Relaxed structures: P-3m1 Sb2Te(0001) on Fm-3m Rh2P(111)

3 cells of Sb2Te(0001) on 4 of Rh2P(111), with [01-10] along [10-1]; the film is strained by +4.0% and +4.0% in the plane and −6.4% along its normal. The learned potential PET-MAD placed the film on the substrate, for up to three pairs of terminations. DFT then relaxed up to 6 Å on each side of the interface, with the rest of the substrate held and the rest of the film rigid, and the same atoms of each slab alone.

The interface (16 P, 32 Rh, 18 Sb and 9 Te atoms), relaxed in r2SCAN+rVV10:
75
Lattice="7.7754 0 0 -3.8877 6.7336 0 0 0 40.32" pbc="T T F"
Rh 0.003 2.241 6.569
Rh 3.891 2.241 6.569
Rh -1.941 5.608 6.569
Rh 1.947 5.608 6.569
P -1.942 3.364 7.291
P 1.946 3.364 7.291
P -3.886 6.731 7.291
P 0.002 6.731 7.291
Rh 1.946 1.121 8.105
Rh 5.834 1.121 8.105
Rh 0.002 4.487 8.105
Rh 3.89 4.487 8.105
Rh 0.001 0 9.669
Rh 3.888 0 9.669
Rh -1.943 3.366 9.669
Rh 1.945 3.366 9.669
P 1.943 1.124 10.46
P 5.831 1.124 10.46
P -0.001 4.49 10.46
P 3.887 4.49 10.46
Rh 0 2.244 11.244
Rh 3.888 2.244 11.244
Rh -1.944 5.611 11.244
Rh 1.944 5.611 11.244
Rh 1.929 1.135 12.833
Rh 5.842 1.13 12.829
Rh -0.001 4.477 12.824
Rh 3.888 4.491 12.829
P 0.006 2.251 13.639
P 3.879 2.256 13.618
P -1.949 5.617 13.612
P 1.942 5.609 13.623
Rh 3.883 0 14.353
Rh 7.771 -0.001 14.439
Rh -1.94 3.373 14.425
Rh 1.938 3.386 14.442
Rh 3.85 2.207 15.977
Rh 0.031 2.254 16.043
Rh -1.899 5.646 16.003
Rh 1.879 5.648 16.014
P -1.945 3.39 16.741
P -0.019 6.724 16.709
P 0.016 0.018 16.79
P 1.929 3.375 16.864
Rh 3.886 4.506 17.399
Rh 5.824 1.19 17.58
Rh 2.002 1.14 17.766
Rh 0.015 4.466 17.756
Sb 4.037 1.059 19.494
Sb -0.79 2.606 19.462
Sb 3.557 5.156 19.812
Sb 1.158 0.817 20.442
Sb 0.713 5.149 20.382
Sb 4.798 3.154 21.403
Sb 6.166 0.773 23.235
Sb 2.281 3.009 23.232
Sb -1.592 5.269 23.227
Sb 3.572 0.782 24.695
Sb -0.316 3.027 24.695
Sb 3.572 5.271 24.695
Te 0.982 0.784 27.017
Te 4.87 3.029 27.017
Te 0.982 5.274 27.017
Sb 6.165 0.785 28.615
Sb 2.277 3.03 28.615
Sb -1.61 5.274 28.615
Te 3.571 0.787 30.449
Te -0.317 3.031 30.449
Te 3.571 5.276 30.449
Sb 0.978 0.789 32.334
Sb 4.866 3.033 32.334
Sb 0.978 5.278 32.334
Te 6.162 0.788 33.92
Te 2.275 3.032 33.92
Te -1.613 5.277 33.92

The strained slab of P-3m1 Sb2Te(0001) alone (18 Sb and 9 Te atoms), relaxed in r2SCAN+rVV10:
27
Lattice="7.7754 0 0 -3.8877 6.7336 0 0 0 28" pbc="T T F"
Sb 3.595 0.855 6.776
Sb -0.294 3.1 6.776
Sb 3.595 5.345 6.776
Sb 1.002 0.854 8.242
Sb 4.889 3.098 8.242
Sb 1.002 5.342 8.242
Sb 6.18 0.853 10.5
Sb 2.292 3.098 10.5
Sb -1.595 5.343 10.5
Sb 3.589 0.856 11.947
Sb -0.298 3.1 11.947
Sb 3.589 5.345 11.947
Te 0.999 0.858 14.269
Te 4.887 3.102 14.269
Te 0.999 5.347 14.269
Sb 6.183 0.859 15.867
Sb 2.295 3.103 15.867
Sb -1.593 5.348 15.867
Te 3.589 0.86 17.701
Te -0.299 3.105 17.701
Te 3.589 5.349 17.701
Sb 0.995 0.862 19.585
Sb 4.883 3.106 19.585
Sb 0.995 5.351 19.585
Te 6.18 0.861 21.172
Te 2.292 3.105 21.172
Te -1.596 5.35 21.172

The interface (16 P, 32 Rh, 18 Sb and 9 Te atoms), relaxed in r2SCAN+rVV10:
75
Lattice="7.7754 0 0 -3.8877 6.7336 0 0 0 40.96" pbc="T T F"
Rh 0.003 2.241 6.739
Rh 3.891 2.241 6.739
Rh -1.941 5.608 6.739
Rh 1.947 5.608 6.739
P -1.942 3.364 7.461
P 1.946 3.364 7.461
P -3.886 6.731 7.461
P 0.002 6.731 7.461
Rh 1.946 1.121 8.275
Rh 5.834 1.121 8.275
Rh 0.002 4.487 8.275
Rh 3.89 4.487 8.275
Rh 0.001 0 9.839
Rh 3.888 0 9.839
Rh -1.943 3.366 9.839
Rh 1.945 3.366 9.839
P 1.943 1.124 10.63
P 5.831 1.124 10.63
P -0.001 4.49 10.63
P 3.887 4.49 10.63
Rh 0 2.244 11.414
Rh 3.888 2.244 11.414
Rh -1.944 5.611 11.414
Rh 1.944 5.611 11.414
Rh 1.924 1.141 13.002
Rh 5.839 1.141 13.003
Rh -0.006 4.479 13.002
Rh 3.88 4.494 13
P -0.009 2.257 13.806
P 3.878 2.264 13.787
P -1.96 5.619 13.784
P 1.941 5.618 13.783
Rh 3.877 0.012 14.516
Rh 7.766 0.001 14.598
Rh 1.94 3.385 14.613
Rh 5.812 3.389 14.61
Rh 3.871 2.214 16.186
Rh -0.023 2.252 16.181
Rh -1.92 5.669 16.187
Rh 1.89 5.665 16.181
P 3.871 0.013 16.839
P 7.759 0.023 16.958
P 1.934 3.397 16.967
P 5.809 3.401 16.964
Rh 3.872 4.519 17.653
Rh -0.012 4.456 17.83
Rh 1.879 1.202 17.879
Rh 5.847 1.187 17.867
Te -0.12 2.379 19.649
Te 3.883 0.488 19.788
Te 3.798 4.799 20.178
Sb 1.15 4.839 21.514
Sb 1.176 0.353 21.663
Sb 5.037 2.599 21.654
Te 6.36 0.268 23.368
Te 2.499 2.625 23.391
Te -1.391 4.94 23.432
Sb 3.788 0.361 25.285
Sb -0.1 2.605 25.285
Sb 3.788 4.85 25.285
Te 1.199 0.363 26.882
Te 5.086 2.607 26.882
Te 1.199 4.852 26.882
Sb 6.383 0.361 29.204
Sb 2.495 2.606 29.204
Sb -1.393 4.85 29.204
Sb 3.786 0.358 30.634
Sb -0.102 2.603 30.634
Sb 3.786 4.848 30.634
Sb 1.202 0.374 32.886
Sb 5.09 2.618 32.886
Sb 1.202 4.863 32.886
Sb 6.386 0.37 34.318
Sb 2.498 2.615 34.318
Sb -1.39 4.859 34.318

The strained slab of P-3m1 Sb2Te(0001) alone (18 Sb and 9 Te atoms), relaxed in r2SCAN+rVV10:
27
Lattice="7.7754 0 0 -3.8877 6.7336 0 0 0 28" pbc="T T F"
Te 3.659 0.534 6.826
Te -0.229 2.778 6.826
Te 3.659 5.023 6.826
Sb 1.07 0.535 8.415
Sb 4.958 2.78 8.415
Sb 1.07 5.024 8.415
Te 6.249 0.535 10.295
Te 2.361 2.78 10.295
Te -1.527 5.024 10.295
Sb 3.654 0.532 12.141
Sb -0.234 2.777 12.141
Sb 3.654 5.021 12.141
Te 1.065 0.534 13.738
Te 4.953 2.779 13.738
Te 1.065 5.024 13.738
Sb 6.249 0.533 16.06
Sb 2.362 2.777 16.06
Sb -1.526 5.022 16.06
Sb 3.653 0.53 17.49
Sb -0.235 2.775 17.49
Sb 3.653 5.019 17.49
Sb 1.069 0.545 19.743
Sb 4.956 2.79 19.743
Sb 1.069 5.034 19.743
Sb 6.252 0.542 21.174
Sb 2.364 2.786 21.174
Sb -1.523 5.031 21.174
